Relaxed structures from a DFT study of one Cd atom on free-standing monolayer h-BN with a six-atom hole (one ring) whose 6 rim atoms each carry one H

They can include metastable forms and reference structures, such as a clean host or a free molecule. Learned potentials proposed many of the starting structures, and made any amorphous part.

A slab (B33CdH6N33), relaxed in r2SCAN+rVV10:
73
Lattice="14.9964 0 0 -7.4982 12.9873 0 0 0 14" pbc="T T F"
H 13.491 0.865 5.558
H 1.502 0.86 5.702
B 12.461 1.461 5.693
H 0 1.946 5.684
N 0 2.95 5.729
N 11.241 0.726 5.774
B 9.99 1.444 5.843
B 2.533 1.459 5.803
N 2.508 2.885 5.822
N 12.488 2.886 5.755
B -1.252 3.616 5.767
B 1.252 3.615 5.797
B 11.24 3.611 5.835
N -1.254 5.057 5.835
H 7.501 11.255 5.784
N 4.943 11.51 5.795
H 5.813 12.012 5.763
B 3.739 12.26 5.804
N 3.754 0.726 5.886
N 6.252 0.721 5.929
N 8.745 0.721 5.887
B 5.006 1.444 5.913
B 7.498 1.442 5.915
N 5.002 2.886 5.911
N 7.498 2.885 5.921
N 9.994 2.886 5.86
B 3.756 3.61 5.883
B 6.251 3.607 5.926
B 8.746 3.607 5.905
N 3.751 5.05 5.902
N 6.249 5.048 5.934
N 8.747 5.048 5.926
N 11.245 5.05 5.88
N 1.253 5.056 5.851
B -2.501 5.773 5.878
B 0 5.773 5.862
B 2.501 5.773 5.889
B 5 5.769 5.923
B 7.498 5.767 5.936
B 9.997 5.769 5.918
N -2.499 7.213 5.917
N 0 7.214 5.901
N 2.499 7.213 5.906
N 4.998 7.21 5.92
N 7.498 7.209 5.936
N 9.998 7.209 5.94
B -3.747 7.931 5.936
B -1.249 7.935 5.919
B 1.249 7.935 5.907
B 3.747 7.932 5.906
B 6.248 7.926 5.916
B 8.749 7.926 5.937
N -3.744 9.37 5.946
N -1.248 9.376 5.937
N 1.248 9.377 5.911
N 3.744 9.37 5.885
N 6.252 9.37 5.876
N 8.745 9.37 5.921
B -4.991 10.093 5.937
B -2.496 10.097 5.943
B 0 10.098 5.923
B 2.497 10.098 5.886
B 4.991 10.093 5.85
B 7.499 10.061 5.86
N -4.943 11.51 5.941
N -2.49 11.541 5.938
N 0 11.542 5.92
N 2.491 11.541 5.86
H -5.814 12.013 5.931
B -3.74 12.26 5.921
B -1.246 12.263 5.929
B 1.246 12.263 5.889
Cd 14.902 0.148 8.442

A slab (B33CdH6N33), relaxed in r2SCAN+rVV10:
73
Lattice="14.9964 0 0 -7.4982 12.9873 0 0 0 14" pbc="T T F"
H 1.494 0.865 5.593
H 7.49 11.251 5.616
N 3.749 0.724 5.741
H 13.493 0.861 5.716
B 2.527 1.459 5.703
B -4.997 10.09 5.744
B 7.492 10.059 5.72
N -4.948 11.508 5.703
H -5.818 12.01 5.67
B -3.745 12.259 5.738
N 6.246 0.719 5.822
N 11.237 0.724 5.827
B 5.001 1.443 5.799
B 7.492 1.44 5.845
B 9.984 1.443 5.849
B 12.459 1.458 5.79
H -0.005 1.941 5.79
N -0.005 2.946 5.808
N 2.502 2.883 5.777
N 4.997 2.884 5.824
N 12.483 2.883 5.825
B -1.257 3.613 5.825
B 1.246 3.613 5.805
B 3.75 3.609 5.82
B 6.245 3.605 5.848
N 3.746 5.048 5.848
N -1.259 5.055 5.844
N 1.248 5.055 5.835
B -2.506 5.771 5.848
B -0.006 5.771 5.845
B 2.495 5.771 5.847
N -2.505 7.212 5.841
N 7.493 7.207 5.834
N 9.992 7.208 5.831
B -3.753 7.93 5.821
B -1.255 7.933 5.841
B 6.242 7.924 5.83
B 8.743 7.924 5.81
N -3.75 9.368 5.789
N -1.254 9.375 5.83
N 3.738 9.368 5.842
N 6.246 9.368 5.792
N 8.739 9.368 5.754
B -2.502 10.096 5.8
B -0.006 10.096 5.839
B 2.491 10.096 5.847
B 4.986 10.091 5.817
N -2.496 11.54 5.784
N -0.006 11.54 5.836
N 2.485 11.539 5.845
N 4.938 11.508 5.822
H 5.808 12.011 5.808
B -1.252 12.261 5.814
B 1.241 12.261 5.845
B 3.734 12.259 5.831
N 8.739 0.719 5.852
N 7.492 2.883 5.855
N 9.988 2.884 5.857
B 8.74 3.605 5.86
B 11.235 3.609 5.85
N 6.244 5.046 5.857
N 8.741 5.046 5.859
N 11.239 5.049 5.856
B 4.994 5.768 5.855
B 7.493 5.765 5.853
B 9.991 5.768 5.851
N -0.006 7.213 5.852
N 2.493 7.211 5.855
N 4.993 7.208 5.853
B 1.243 7.933 5.853
B 3.741 7.93 5.851
N 1.242 9.375 5.851
Cd -7.342 12.912 8.407

A slab (B33CdH6N33), relaxed in r2SCAN+rVV10:
73
Lattice="14.9964 0 0 -7.4982 12.9873 0 0 0 14" pbc="T T F"
H 1.495 0.863 5.602
H 7.488 11.248 5.646
H 13.485 0.861 5.652
B 2.525 1.458 5.73
H -0.009 1.941 5.741
H -5.821 12.009 5.739
N 3.746 0.723 5.797
N 11.233 0.723 5.826
B 12.454 1.457 5.763
N -0.009 2.946 5.775
N 2.499 2.882 5.795
N 12.479 2.882 5.814
B -1.261 3.612 5.812
B 1.243 3.612 5.803
N 6.243 9.366 5.817
N 8.736 9.366 5.807
B -5 10.089 5.808
B 4.982 10.089 5.828
B 7.489 10.057 5.756
N -4.951 11.506 5.773
N 4.934 11.507 5.807
H 5.804 12.009 5.78
B -3.748 12.257 5.805
B 3.731 12.257 5.833
N 6.242 0.717 5.895
N 8.736 0.717 5.905
B 4.998 1.441 5.863
B 7.489 1.439 5.912
B 9.981 1.441 5.881
N 4.993 2.883 5.884
N 7.489 2.882 5.924
N 9.985 2.883 5.897
B 3.747 3.607 5.86
B 6.242 3.604 5.914
B 8.737 3.604 5.919
B 11.231 3.607 5.872
N 3.743 5.047 5.888
N 6.24 5.045 5.919
N 8.738 5.045 5.921
N 11.236 5.047 5.893
N -1.262 5.053 5.855
N 1.245 5.053 5.851
B -2.51 5.77 5.879
B -0.009 5.77 5.864
B 2.492 5.77 5.877
B 4.991 5.766 5.905
B 7.489 5.764 5.914
B 9.988 5.766 5.905
N -2.508 7.21 5.887
N -0.009 7.212 5.887
N 2.49 7.21 5.891
N 4.989 7.207 5.895
N 7.489 7.206 5.888
N 9.989 7.207 5.889
B -3.756 7.929 5.877
B -1.258 7.932 5.888
B 1.24 7.932 5.892
B 3.738 7.929 5.886
B 6.239 7.923 5.871
B 8.74 7.923 5.865
N -3.753 9.367 5.853
N -1.257 9.373 5.888
N 1.239 9.373 5.895
N 3.735 9.367 5.868
B -2.506 10.094 5.866
B -0.009 10.095 5.894
B 2.488 10.094 5.879
N -2.5 11.538 5.854
N -0.009 11.538 5.898
N 2.481 11.538 5.873
B -1.255 12.26 5.883
B 1.237 12.26 5.893
Cd 0.068 0.046 8.398

A slab (B33CdH6N33), relaxed in r2SCAN+rVV10:
73
Lattice="14.9964 0 0 -7.4982 12.9873 0 0 0 14" pbc="T T F"
H 1.498 0.868 5.626
H 7.496 11.255 5.604
H 13.496 0.867 5.654
B 2.531 1.464 5.728
B 12.462 1.463 5.747
B 7.496 10.063 5.715
N -4.944 11.513 5.749
H -5.814 12.015 5.717
H 5.811 12.015 5.749
N 3.753 0.729 5.775
N 6.25 0.724 5.845
N 11.241 0.729 5.793
B 5.005 1.448 5.823
B 9.988 1.448 5.833
H -0.002 1.947 5.761
N 2.506 2.888 5.785
N 5.001 2.889 5.838
N 9.993 2.889 5.844
N 12.487 2.888 5.795
N -0.002 2.951 5.784
B -1.253 3.618 5.802
B 1.25 3.618 5.798
B 3.754 3.614 5.828
B 11.239 3.614 5.833
N -1.255 5.06 5.833
N 1.252 5.06 5.832
N 3.75 5.053 5.848
N 11.243 5.054 5.849
B -2.502 5.776 5.846
B -0.002 5.776 5.842
B 2.499 5.776 5.846
N 4.997 7.213 5.845
N 7.497 7.212 5.832
N 9.996 7.213 5.84
B -3.749 7.935 5.837
B 3.745 7.935 5.843
B 6.246 7.929 5.821
B 8.747 7.929 5.817
N -3.746 9.373 5.817
N 3.742 9.373 5.827
N 6.25 9.373 5.775
N 8.743 9.373 5.766
B -4.993 10.096 5.774
B -2.498 10.101 5.831
B 2.495 10.101 5.84
B 4.99 10.096 5.79
N -2.492 11.545 5.82
N 2.489 11.544 5.832
N 4.941 11.513 5.776
B -3.741 12.264 5.779
B -1.248 12.266 5.841
B 1.245 12.266 5.847
B 3.738 12.264 5.798
N 8.743 0.724 5.85
B 7.497 1.445 5.855
N 7.497 2.888 5.86
B 6.249 3.61 5.855
B 8.744 3.61 5.857
N 6.248 5.051 5.858
N 8.745 5.051 5.858
B 4.998 5.773 5.853
B 7.497 5.77 5.852
B 9.995 5.773 5.852
N -2.501 7.217 5.851
N -0.002 7.218 5.857
N 2.497 7.217 5.854
B -1.251 7.938 5.855
B 1.247 7.938 5.857
N -1.25 9.38 5.853
N 1.246 9.38 5.857
B -0.002 10.101 5.855
N -0.002 11.545 5.853
Cd 7.522 12.919 8.396
